Relaxed structures: P212121 KAs(010) on R-3m Sb2Te3(0001)

2 cells of KAs(010) on 9 of Sb2Te3(0001), with [100] along [1-210]; the film is strained by +0.3% and −3.7% in the plane and +1.6% along its normal. The learned potential PET-MAD placed the film on the substrate, for up to three pairs of terminations. DFT then relaxed up to 6 Å on each side of the interface, with the rest of the substrate held and the rest of the film rigid, and the same atoms of each slab alone.

The interface (56 As, 56 K, 54 Sb and 81 Te atoms), relaxed in r2SCAN+rVV10:
247
Lattice="12.8462 0 0 -6.4231 11.1251 0 0 0 69.12" pbc="T T F"
Te 0.005 0 7.053
Te 4.287 0 7.053
Te 8.569 0 7.053
Te -2.136 3.709 7.053
Te 2.146 3.709 7.053
Te 6.428 3.709 7.053
Te -4.277 7.417 7.053
Te 0.005 7.417 7.053
Te 4.287 7.417 7.053
Sb 2.145 1.239 8.744
Sb 6.427 1.239 8.744
Sb 10.709 1.239 8.744
Sb 0.004 4.948 8.744
Sb 4.286 4.948 8.744
Sb 8.568 4.948 8.744
Sb -2.137 8.656 8.744
Sb 2.145 8.656 8.744
Sb 6.427 8.656 8.744
Te 0.002 2.474 10.716
Te 4.284 2.474 10.716
Te 8.566 2.474 10.716
Te -2.139 6.183 10.716
Te 2.143 6.183 10.716
Te 6.425 6.183 10.716
Te -4.28 9.891 10.716
Te 0.002 9.891 10.716
Te 4.284 9.891 10.716
Sb 0 0 12.684
Sb 4.282 0 12.684
Sb 8.564 0 12.684
Sb -2.141 3.708 12.684
Sb 2.141 3.708 12.684
Sb 6.423 3.708 12.684
Sb -4.282 7.417 12.684
Sb 0 7.417 12.684
Sb 4.282 7.417 12.684
Te 2.141 1.236 14.385
Te 6.423 1.236 14.385
Te 10.705 1.236 14.385
Te 0 4.944 14.385
Te 4.282 4.944 14.385
Te 8.564 4.944 14.385
Te -2.141 8.653 14.385
Te 2.141 8.653 14.385
Te 6.423 8.653 14.385
Te 0 2.472 17.414
Te 4.282 2.472 17.414
Te 8.564 2.472 17.414
Te -2.141 6.181 17.414
Te 2.141 6.181 17.414
Te 6.423 6.181 17.414
Te -4.282 9.889 17.414
Te 0 9.889 17.414
Te 4.282 9.889 17.414
Sb 0 0 19.115
Sb 4.282 0 19.115
Sb 8.564 0 19.115
Sb -2.141 3.708 19.115
Sb 2.141 3.708 19.115
Sb 6.423 3.708 19.115
Sb -4.282 7.417 19.115
Sb 0 7.417 19.115
Sb 4.282 7.417 19.115
Te 2.141 1.236 21.089
Te 6.423 1.236 21.089
Te 10.705 1.236 21.089
Te 0 4.944 21.089
Te 4.282 4.944 21.089
Te 8.564 4.944 21.089
Te -2.141 8.653 21.089
Te 2.141 8.653 21.089
Te 6.423 8.653 21.089
Sb 0 2.472 23.063
Sb 4.282 2.472 23.063
Sb 8.564 2.472 23.063
Sb -2.141 6.181 23.063
Sb 2.141 6.181 23.063
Sb 6.423 6.181 23.063
Sb -4.282 9.889 23.063
Sb 0 9.889 23.063
Sb 4.282 9.889 23.063
Te 0 0 24.764
Te 4.282 0 24.764
Te 8.564 0 24.764
Te -2.141 3.708 24.764
Te 2.141 3.708 24.764
Te 6.423 3.708 24.764
Te -4.282 7.417 24.764
Te 0 7.417 24.764
Te 4.282 7.417 24.764
Te 2.141 1.236 27.793
Te 6.423 1.236 27.793
Te 10.705 1.236 27.793
Te 0 4.944 27.793
Te 4.282 4.944 27.793
Te 8.564 4.944 27.793
Te -2.141 8.653 27.793
Te 2.141 8.653 27.793
Te 6.423 8.653 27.793
Sb 0 2.472 29.494
Sb 4.282 2.472 29.494
Sb 8.564 2.472 29.494
Sb -2.141 6.181 29.494
Sb 2.141 6.181 29.494
Sb 6.423 6.181 29.494
Sb -4.282 9.889 29.494
Sb 0 9.889 29.494
Sb 4.282 9.889 29.494
Te 6.412 11.104 31.449
Te 4.272 0.023 31.473
Te -2.141 3.71 31.5
Te 2.133 3.712 31.494
Te 6.419 3.717 31.491
Te 0.001 7.422 31.497
Te 4.278 7.417 31.51
Te 8.553 7.43 31.522
Te 2.147 11.11 31.467
Sb 2.107 1.224 33.394
Sb 6.453 1.188 33.367
Sb 0.01 4.92 33.435
Sb 4.277 4.953 33.417
Sb 8.578 4.962 33.403
Sb -2.117 8.708 33.389
Sb 10.719 1.251 33.454
Sb 6.402 8.642 33.462
Sb 2.152 8.664 33.492
Te 4.269 2.375 35.053
Te 8.556 2.439 35.105
Te 6.432 6.191 35.144
Te -2.142 6.286 35.065
Te -4.289 9.891 35.139
Te -0.014 2.46 35.173
Te 2.107 6.198 35.159
Te 0.006 9.917 35.16
Te 4.254 9.911 35.196
K -2.314 4.036 37.48
K 4.224 4.589 37.541
K 2.681 0.878 38.105
K 8.86 0.678 38.28
As 1.01 3.659 38.468
As 7.411 3.718 38.506
As -0.614 1.882 39.111
As 5.754 1.993 39.062
As 2.508 4.412 40.315
As 8.96 4.428 40.324
K -3.504 7.821 40.3
K 2.963 7.782 40.435
K -0.706 5.343 40.526
K 5.743 5.277 40.709
As 4.096 2.547 40.79
As 10.537 2.537 40.772
As 6.252 8.234 41.638
As -0.173 8.259 41.611
K 1.074 1.948 41.92
K 7.483 1.958 41.907
K -1.75 10.934 42.279
K 4.696 10.935 42.286
As -4.909 9.828 42.504
As 1.517 9.845 42.498
As -1.689 7.243 43.287
As 4.735 7.23 43.33
K 1.522 6.088 43.453
K 7.986 6.093 43.463
K -2.192 3.829 43.87
K 4.231 3.829 43.87
As -3.398 8.845 44.168
As 3.025 8.845 44.168
As 0.975 3.276 45.028
As 7.398 3.276 45.028
K -0.205 9.393 45.318
K 6.219 9.393 45.318
K 2.519 0.523 45.672
K 8.942 0.523 45.672
As -0.72 1.637 45.823
As 5.703 1.637 45.823
As 2.504 4.223 46.74
As 8.927 4.223 46.74
K -0.692 5.339 46.886
K 5.731 5.339 46.886
K -3.428 7.598 47.23
K 2.995 7.598 47.23
As 4.186 2.572 47.537
As 10.609 2.572 47.537
As -0.178 8.149 48.393
As 6.245 8.149 48.393
K 1.004 2.027 48.692
K 7.427 2.027 48.692
K -1.724 10.895 49.04
K 4.699 10.895 49.04
As -4.9 9.789 49.181
As 1.523 9.789 49.181
As -1.71 7.213 50.103
As 4.713 7.213 50.103
K 1.486 6.076 50.249
K 7.909 6.076 50.249
K -2.192 3.829 50.608
K 4.231 3.829 50.608
As -3.398 8.845 50.906
As 3.025 8.845 50.906
As 0.975 3.276 51.765
As 7.398 3.276 51.765
K -0.205 9.393 52.056
K 6.219 9.393 52.056
K 2.519 0.523 52.41
K 8.942 0.523 52.41
As -0.72 1.637 52.561
As 5.703 1.637 52.561
As 2.504 4.223 53.478
As 8.927 4.223 53.478
K -0.692 5.339 53.624
K 5.731 5.339 53.624
K -3.428 7.598 53.968
K 2.995 7.598 53.968
As 4.186 2.572 54.275
As 10.609 2.572 54.275
As -0.178 8.149 55.131
As 6.245 8.149 55.131
K 1.004 2.027 55.43
K 7.427 2.027 55.43
K -1.724 10.895 55.777
K 4.699 10.895 55.777
As -4.897 9.791 55.941
As 1.526 9.791 55.941
As -1.706 7.2 56.829
As 4.717 7.2 56.829
K 1.509 6.067 56.998
K 7.932 6.067 56.998
K 4.18 3.799 57.292
K 10.603 3.799 57.292
As -3.413 8.825 57.677
As 3.01 8.825 57.677
As 0.834 3.28 58.435
As 7.257 3.28 58.435
K -0.251 9.405 58.72
K 6.172 9.405 58.72
K 2.529 0.612 59.064
K 8.952 0.612 59.064
As -0.79 1.644 59.348
As 5.633 1.644 59.348
As 2.392 4.302 60.043
As 8.816 4.302 60.043
K -0.924 5.519 60.151
K 5.499 5.519 60.151
As 4.052 2.684 61.009
As 10.476 2.684 61.009
K 0.782 2.434 62.1
K 7.205 2.434 62.1

The strained slab of P212121 KAs(010) alone (56 As and 56 K atoms), relaxed in r2SCAN+rVV10:
112
Lattice="12.8462 0 0 -6.4231 11.1251 0 0 0 38.4" pbc="T T F"
K 4.017 3.48 6.771
K 10.439 3.477 6.77
As 0.854 3.219 7.819
As 7.277 3.22 7.819
K 2.284 0.379 8.715
K 8.705 0.377 8.716
As -0.797 1.589 8.779
As 5.626 1.59 8.78
As 2.429 4.254 9.496
As 8.853 4.255 9.495
K -0.679 5.277 9.781
K 5.745 5.276 9.785
K -3.461 7.564 10.137
K 2.962 7.563 10.137
As 4.063 2.607 10.399
As 10.487 2.607 10.398
As -0.183 8.174 11.17
As 6.24 8.174 11.17
K 0.967 2.088 11.55
K 7.392 2.089 11.55
K -1.683 10.931 11.845
K 4.742 10.932 11.845
As -4.896 9.817 11.989
As 1.528 9.816 11.988
As -1.679 7.222 12.905
As 4.744 7.222 12.906
K 1.501 6.103 13.065
K 7.925 6.103 13.064
K -2.179 3.855 13.414
K 4.244 3.855 13.414
As -3.384 8.871 13.712
As 3.039 8.871 13.712
As 0.988 3.302 14.571
As 7.411 3.302 14.571
K -0.191 9.418 14.862
K 6.232 9.418 14.862
K 2.532 0.549 15.216
K 8.955 0.549 15.216
As -0.707 1.662 15.367
As 5.716 1.662 15.367
As 2.517 4.249 16.284
As 8.94 4.249 16.284
K -0.679 5.365 16.43
K 5.744 5.365 16.43
K -3.415 7.624 16.774
K 3.008 7.624 16.774
As 4.199 2.598 17.081
As 10.622 2.598 17.081
As -0.164 8.175 17.937
As 6.259 8.175 17.937
K 1.017 2.053 18.236
K 7.441 2.053 18.236
K -1.711 10.921 18.583
K 4.712 10.921 18.583
As -4.887 9.815 18.725
As 1.537 9.815 18.725
As -1.696 7.238 19.647
As 4.727 7.238 19.647
K 1.499 6.101 19.793
K 7.922 6.101 19.793
K -2.179 3.855 20.151
K 4.244 3.855 20.151
As -3.384 8.871 20.449
As 3.039 8.871 20.449
As 0.988 3.302 21.309
As 7.411 3.302 21.309
K -0.191 9.418 21.599
K 6.232 9.418 21.599
K 2.532 0.549 21.953
K 8.955 0.549 21.953
As -0.707 1.662 22.104
As 5.716 1.662 22.104
As 2.517 4.249 23.021
As 8.94 4.249 23.021
K -0.679 5.365 23.167
K 5.744 5.365 23.167
K -3.415 7.624 23.512
K 3.008 7.624 23.512
As 4.199 2.598 23.819
As 10.622 2.598 23.819
As -0.164 8.175 24.675
As 6.259 8.175 24.675
K 1.017 2.053 24.974
K 7.441 2.053 24.974
K -1.711 10.921 25.321
K 4.712 10.921 25.321
As -4.884 9.817 25.485
As 1.539 9.817 25.485
As -1.692 7.225 26.373
As 4.731 7.225 26.373
K 1.522 6.093 26.542
K 7.945 6.093 26.542
K 4.194 3.825 26.836
K 10.617 3.825 26.836
As -3.399 8.85 27.221
As 3.024 8.85 27.221
As 0.847 3.306 27.979
As 7.27 3.306 27.979
K -0.238 9.431 28.264
K 6.185 9.431 28.264
K 2.542 0.637 28.607
K 8.965 0.637 28.607
As -0.776 1.67 28.892
As 5.647 1.67 28.892
As 2.406 4.327 29.586
As 8.829 4.327 29.586
K -0.911 5.545 29.695
K 5.512 5.545 29.695
As 4.066 2.71 30.552
As 10.489 2.71 30.552
K 0.795 2.459 31.644
K 7.218 2.459 31.644
